Relaxed structures from a DFT study of interstitial F in GaAlAs2 (P-4m2)

They can include metastable forms and reference structures, such as a clean host or a free molecule. Learned potentials proposed many of the starting structures, and made any amorphous part.

A periodic cell (Al24As48FGa24, charge +1), relaxed in r2SCAN:
97
Lattice="8.0284 0 -11.3381 4.0142 12.0426 -5.6691 8.0284 4.0142 11.3381" pbc="T T T"
F 10.877 10.227 -15.17
As 10.023 7.997 -12.736
As 9.99 12.086 -12.697
As 14.039 12.059 -12.746
Ga 12.044 8.038 -11.322
Ga 12.03 12.029 -11.318
As 8.03 1.986 -9.931
As 8.044 5.988 -9.93
As 12.047 6.015 -9.931
As 8.037 10.025 -9.938
As 12.049 10.032 -9.905
As 16.067 14.052 -9.905
Al 10.029 2.008 -8.514
Al 10.048 6.013 -8.514
Al 10.033 10.028 -8.512
Al 14.058 10.033 -8.497
As 6.104 7.996 -7.173
As 6.128 12.087 -7.209
As 6.038 3.999 -7.117
As 10.038 4.01 -7.1
As 10.066 8.02 -7.103
As 14.05 8.024 -7.097
As 10.065 12.041 -7.115
As 14.057 12.044 -7.096
Ga 8.033 4.001 -5.683
Ga 12.038 4.009 -5.668
Ga 8.07 7.992 -5.692
Ga 12.059 8.015 -5.664
Ga 12.053 12.044 -5.673
Ga 8.07 12.069 -5.701
Ga 16.038 12.034 -5.645
As 4.613 10.028 -4.644
As 8.037 2.004 -4.25
As 4.028 2.05 -4.259
As 4.025 6.016 -4.252
As 8.037 6.007 -4.258
As 8.069 10.032 -4.305
As 12.051 10.032 -4.26
As 11.972 14.05 -4.258
As 12.042 6.008 -4.242
As 16.042 10.025 -4.246
As 15.879 14.043 -4.235
Al 18.052 10.041 -2.859
Al 6.032 2.014 -2.844
Al 10.043 2.009 -2.834
Al 6.036 6.017 -2.848
Al 10.036 6.017 -2.836
Al 14.043 6.009 -2.824
Al 10.058 10.035 -2.838
Al 14.041 10.026 -2.828
Al 13.921 14.048 -2.806
Al 6.179 10.033 -2.743
Al 17.664 14.064 -2.605
As 2.015 4.03 -1.436
As 6.028 4.017 -1.434
As 10.038 4.014 -1.424
As 14.056 3.994 -1.398
As 6.026 8.008 -1.407
As 10.022 8.028 -1.431
As 14.039 8.017 -1.418
As 10.014 12.04 -1.428
As 14.026 12.032 -1.414
Ga 0.12 0.111 -0.166
Ga 4.021 4.014 -0.018
Ga 8.026 4.017 -0.003
Ga 12.027 4.013 0.023
Ga 8.039 8.025 0.021
Ga 12.026 8.027 -0.007
Ga 16.06 8.016 -0.027
Ga 8.029 12.047 0.017
Ga 12.02 12.029 -0.002
Ga 16.032 12.011 0.01
As 3.991 2.009 1.407
As 8.028 6.014 1.426
As 12.025 6.023 1.421
As 8.033 10.04 1.43
As 12.032 10.029 1.421
As 12.037 14.044 1.411
Al 5.978 2.008 2.835
Al 6.018 6.018 2.829
Al 10.025 6.019 2.843
Al 14.034 6.002 2.813
Al 10.035 10.034 2.847
Al 14.065 9.992 2.785
Al 10.049 14.047 2.837
Al 14.061 14.045 2.787
As 6.005 4.014 4.242
As 10.013 4.019 4.264
As 10.028 8.028 4.252
As 10.031 12.052 4.267
Ga 12.119 11.917 5.539
Ga 12.056 8.035 5.632
Ga 8.005 4.019 5.669
Ga 12.001 4.046 5.709
Ga 8.017 8.02 5.666
As 8.014 6.02 7.091
Al 10.051 6.082 8.446

A periodic cell (Al12As24FGa12, charge +1), relaxed in HSE06:
49
Lattice="-4.0142 -8.0284 -5.6691 4.0142 -8.0284 5.6691 -8.0284 4.0142 5.6691" pbc="T T T"
Al -2.017 -10.044 -2.799
Al -5.999 -6.038 -2.84
Al -1.998 -6.021 -2.802
As -1.986 -12.058 -1.408
As -6.018 -8.048 -1.437
As -2.013 -8.036 -1.406
As -6.02 -4.053 -1.402
As -1.986 -4.024 -1.394
Ga -4.032 -8.065 -0.01
Ga -8.004 -8.049 -0.002
Ga -8.031 -4.029 -0.002
Ga -4.002 -4.029 0
Ga 0.005 -4.022 0.046
Ga -0.007 -0.015 0.016
Ga -0.045 -8.014 0.062
Ga -0.112 -11.932 0.167
As 0.038 -14.043 1.42
As -3.994 -10.084 1.401
As -3.974 -6.053 1.398
As -8.072 -6.04 1.413
As -8.046 -2.017 1.424
As 0.002 -2.007 1.449
As 0.002 -6.018 1.472
As -4.023 -2.055 1.451
As -0.053 -9.947 1.565
Al -6.02 -10.452 2.669
Al -6.02 -5.951 2.687
Al -6.034 -2.099 2.847
Al -2.008 -2.036 2.848
Al -2.071 -10.046 2.929
Al 2.006 -10.032 2.908
Al 2.014 -6.051 2.876
Al -2.01 -6.036 2.87
F -5.958 -9.345 4.042
As -6.023 -12.256 4.283
As -2.038 -8.022 4.296
As 1.99 -8.036 4.295
As -6.044 -4.106 4.324
As -2.009 -4.033 4.263
As -6.019 -0.137 4.293
As -6.02 -7.441 4.622
Ga -0.014 -8.068 5.708
Ga 0.014 -4.068 5.664
Ga -3.996 -4.034 5.691
Ga -3.914 -7.918 5.85
As 0.017 -6.062 7.103
As -4.037 -2.026 7.094
As -3.971 -5.943 7.235
Al -1.945 -6.18 8.559

A periodic cell (Al12As24FGa12, net moment 1 μB), relaxed in HSE06:
49
Lattice="-4.0142 -8.0284 -5.6691 4.0142 -8.0284 5.6691 -8.0284 4.0142 5.6691" pbc="T T T"
Al -2.009 -10.055 -2.799
Al -6.005 -6.052 -2.835
Al -1.993 -6.041 -2.807
As -1.979 -12.079 -1.419
As -6.021 -8.058 -1.422
As -2.007 -8.048 -1.396
As -6.023 -4.055 -1.406
As -1.991 -4.031 -1.406
Ga -8.006 -8.058 0.022
Ga -4.028 -8.075 0.008
Ga -0.006 -8.037 0.044
Ga -8.022 -4.042 0.022
Ga -4.004 -4.041 0.002
Ga -0.001 -4.038 0.042
Ga 0.004 -0.031 0.012
Ga -0.074 -11.983 0.138
As 0.028 -14.071 1.432
As -3.994 -10.111 1.393
As -4.005 -6.055 1.414
As -8.044 -6.049 1.442
As -8.037 -2.018 1.426
As -4.014 -2.047 1.437
As 0 -6.038 1.469
As 0.001 -2.025 1.451
As -0.073 -9.979 1.554
Al -6.017 -10.45 2.69
Al -6.021 -5.932 2.789
Al -6.027 -2.003 2.837
Al -2.074 -10.035 2.927
Al 2.003 -10.042 2.873
Al -2.02 -6.047 2.86
Al -2.01 -2.044 2.852
F -5.979 -9.355 3.987
As -6.043 -3.973 4.25
As -6.002 -12.261 4.298
As -2.05 -8.023 4.305
As 2.003 -8.05 4.278
As -2.02 -4.047 4.259
As -6.016 -0.074 4.297
As -6.034 -7.218 4.805
Ga 0.021 -4.078 5.645
Ga -0.005 -8.071 5.685
Ga -4.038 -4.053 5.665
Ga -3.971 -7.951 5.815
As 0.017 -6.068 7.093
As -4.026 -2.058 7.075
As -3.961 -5.961 7.222
Al -6 -2.048 8.525
Al -1.947 -6.144 8.557

A periodic cell (Al12As24FGa12, charge -1), relaxed in HSE06:
49
Lattice="-4.0142 -8.0284 -5.6691 4.0142 -8.0284 5.6691 -8.0284 4.0142 5.6691" pbc="T T T"
Al -6.026 -6.021 -2.855
As -2.013 -11.894 -1.538
As -2.001 -4.168 -1.546
As -5.994 -8.037 -1.435
As -5.994 -4.022 -1.449
As -2.01 -8.024 -1.184
Ga -3.956 -4.029 -0.057
Ga -0.051 -4.047 -0.063
Ga -3.965 -12.029 -0.045
Ga -0.066 -12.01 -0.05
Ga -7.986 -4.021 -0.002
Ga -4.051 -8.031 0.101
Ga 0.033 -8.018 0.1
As -0.065 -14.015 1.358
As 0.024 -10.057 1.442
As -7.962 -6.054 1.402
As 0.025 -5.986 1.447
As -0.061 -2.059 1.366
As -7.967 -1.984 1.396
As -4.003 -2.027 1.4
As -4.034 -10.071 1.459
As -4.018 -5.987 1.451
F -10.047 -4.02 1.743
Al -10.044 -5.703 2.69
Al -10.049 -2.326 2.688
Al -1.995 -10.04 2.83
Al -1.994 -6.011 2.836
Al -5.998 -1.999 2.826
Al -2.007 -2.024 2.821
Al -6.033 -10.063 2.864
Al 2.008 -10.098 2.867
Al -6.011 -6.018 2.863
Al 2.016 -5.956 2.863
As -2.005 -8.026 4.23
As 1.979 -8.026 4.191
As -6.012 0.003 4.24
As -6.028 -12.066 4.257
As -6.027 -8.036 4.256
As -6.037 -4 4.263
As -2.011 -4.013 4.256
Ga -4.005 -8.016 5.666
Ga 0.006 -8.036 5.657
Ga 3.957 -8.039 5.655
Ga -4.021 -4.018 5.682
Ga -3.991 -0.014 5.658
As -4.023 -6.024 7.102
As 0 -6.015 7.062
As -4.013 -2.009 7.097
Al -1.998 -6.016 8.491

A periodic cell (Al12As24FGa12, charge +1), relaxed in DD-RSH-CAM:
49
Lattice="-4.0142 -8.0284 -5.6691 4.0142 -8.0284 5.6691 -8.0284 4.0142 5.6691" pbc="T T T"
Al -2.008 -10.043 -2.801
Al -6 -6.043 -2.835
Al -1.998 -6.026 -2.8
As -1.989 -12.059 -1.418
As -6.018 -8.052 -1.436
As -2.005 -8.04 -1.407
As -6.017 -4.053 -1.409
As -1.988 -4.028 -1.401
Ga -4.027 -8.065 -0.006
Ga -8.025 -4.031 0.001
Ga -4 -4.037 0.004
Ga 0.006 -4.019 0.045
Ga -0.003 -0.017 0.023
Ga -0.039 -8.018 0.064
Ga -0.121 -11.94 0.17
As 0.035 -14.044 1.429
As -3.993 -10.087 1.406
As -3.983 -6.058 1.413
As -8.06 -6.041 1.422
As -8.04 -2.027 1.439
As 0.001 -6.016 1.477
As -4.022 -2.055 1.453
As 0.004 -2.012 1.462
As -0.048 -9.955 1.574
Al -6.024 -10.435 2.667
Al -6.021 -5.948 2.714
Al -2.01 -2.038 2.849
Al -2.069 -10.044 2.93
Al 2.011 -10.034 2.909
Al 2.013 -6.055 2.875
Al -2.011 -6.039 2.87
Al -6.026 -2.085 2.854
F -5.995 -9.285 3.949
As -6.02 -12.235 4.282
As -2.036 -8.023 4.296
As 1.997 -8.037 4.293
As -6.048 -4.085 4.311
As -2.005 -4.037 4.258
As -6.019 -0.116 4.286
As -6.02 -7.49 4.615
Ga -0.011 -8.067 5.71
Ga 0.013 -4.074 5.667
Ga -4 -4.037 5.682
Ga -3.992 -0.022 5.67
Ga -3.911 -7.937 5.855
As 0.014 -6.062 7.117
As -4.041 -2.032 7.092
As -3.977 -5.946 7.228
Al -1.954 -6.161 8.559

A periodic cell (Al12As24FGa12, net moment 1 μB), relaxed in DD-RSH-CAM:
49
Lattice="-4.0142 -8.0284 -5.6691 4.0142 -8.0284 5.6691 -8.0284 4.0142 5.6691" pbc="T T T"
Al -2.004 -10.055 -2.802
Al -6.002 -6.053 -2.833
Al -1.998 -6.041 -2.806
As -1.984 -12.077 -1.424
As -6.026 -8.057 -1.424
As -2.004 -8.05 -1.403
As -6.021 -4.056 -1.41
As -1.995 -4.03 -1.412
Ga -8.008 -8.062 0.028
Ga -4.026 -8.074 0.006
Ga -0.006 -8.043 0.044
Ga -8.023 -4.042 0.021
Ga -4.004 -4.047 0.007
Ga -0.001 -4.032 0.04
Ga 0.008 -0.036 0.015
Ga -0.08 -11.983 0.136
As 0.026 -14.071 1.431
As -3.996 -10.107 1.399
As -4.005 -6.062 1.425
As -8.039 -6.048 1.445
As -8.038 -2.023 1.435
As -4.015 -2.043 1.436
As 0.001 -6.037 1.466
As -0.001 -2.028 1.464
As -0.07 -9.984 1.565
Al -6.016 -10.425 2.705
Al -6.021 -5.931 2.79
Al -6.026 -2.002 2.837
Al -2.077 -10.036 2.928
Al 2.01 -10.043 2.87
Al -2.015 -6.05 2.858
Al -2.015 -2.042 2.853
F -5.981 -9.345 3.957
As -6.042 -3.971 4.249
As -6.003 -12.254 4.29
As -2.052 -8.024 4.3
As 2.009 -8.049 4.271
As -2.017 -4.049 4.251
As -6.013 -0.073 4.293
As -6.035 -7.221 4.799
Ga 0.017 -4.08 5.65
Ga -0.004 -8.066 5.681
Ga -4.033 -4.056 5.666
Ga -3.972 -7.961 5.815
As 0.018 -6.069 7.106
As -4.028 -2.062 7.086
As -3.957 -5.966 7.22
Al -6.005 -2.047 8.524
Al -1.949 -6.142 8.558

A periodic cell (Al12As24FGa12, charge -1), relaxed in DD-RSH-CAM:
49
Lattice="-4.0142 -8.0284 -5.6691 4.0142 -8.0284 5.6691 -8.0284 4.0142 5.6691" pbc="T T T"
Al -6.031 -6.021 -2.85
As -2.009 -11.885 -1.551
As -1.998 -4.18 -1.555
As -6 -4.018 -1.453
As -5.993 -8.041 -1.44
As -2.013 -8.022 -1.188
Ga -3.962 -12.025 -0.051
Ga -0.068 -12.012 -0.05
Ga -0.052 -4.052 -0.064
Ga -3.955 -4.026 -0.063
Ga -7.988 -4.023 0.003
Ga -4.054 -8.035 0.105
Ga 0.036 -8.014 0.099
As -0.07 -14.016 1.368
As 0.028 -10.055 1.443
As -7.962 -6.056 1.413
As -0.06 -2.06 1.366
As -7.968 -1.983 1.399
As -4.007 -2.032 1.409
As -4.037 -10.076 1.469
As -4.014 -5.982 1.45
As 0.024 -5.987 1.46
F -10.048 -4.02 1.741
Al -10.046 -5.694 2.684
Al -10.049 -2.332 2.683
Al -1.992 -10.039 2.827
Al -1.997 -6.012 2.841
Al -6.001 -2 2.829
Al -2.006 -2.024 2.818
Al -6.037 -10.065 2.869
Al 2.005 -10.101 2.874
Al -6.006 -6.018 2.861
Al 2.021 -5.952 2.863
As -2.001 -8.03 4.228
As 1.982 -8.023 4.185
As -6.014 0.008 4.233
As -6.025 -12.07 4.255
As -6.031 -8.034 4.251
As -6.032 -4.003 4.258
As -2.014 -4.01 4.251
Ga -4.007 -8.014 5.665
Ga 0.01 -8.039 5.659
Ga 3.96 -8.036 5.658
Ga -4.02 -4.022 5.686
Ga -3.993 -0.011 5.656
As -4.027 -6.028 7.114
As 0.003 -6.011 7.06
As -4.011 -2.007 7.098
Al -1.995 -6.015 8.487
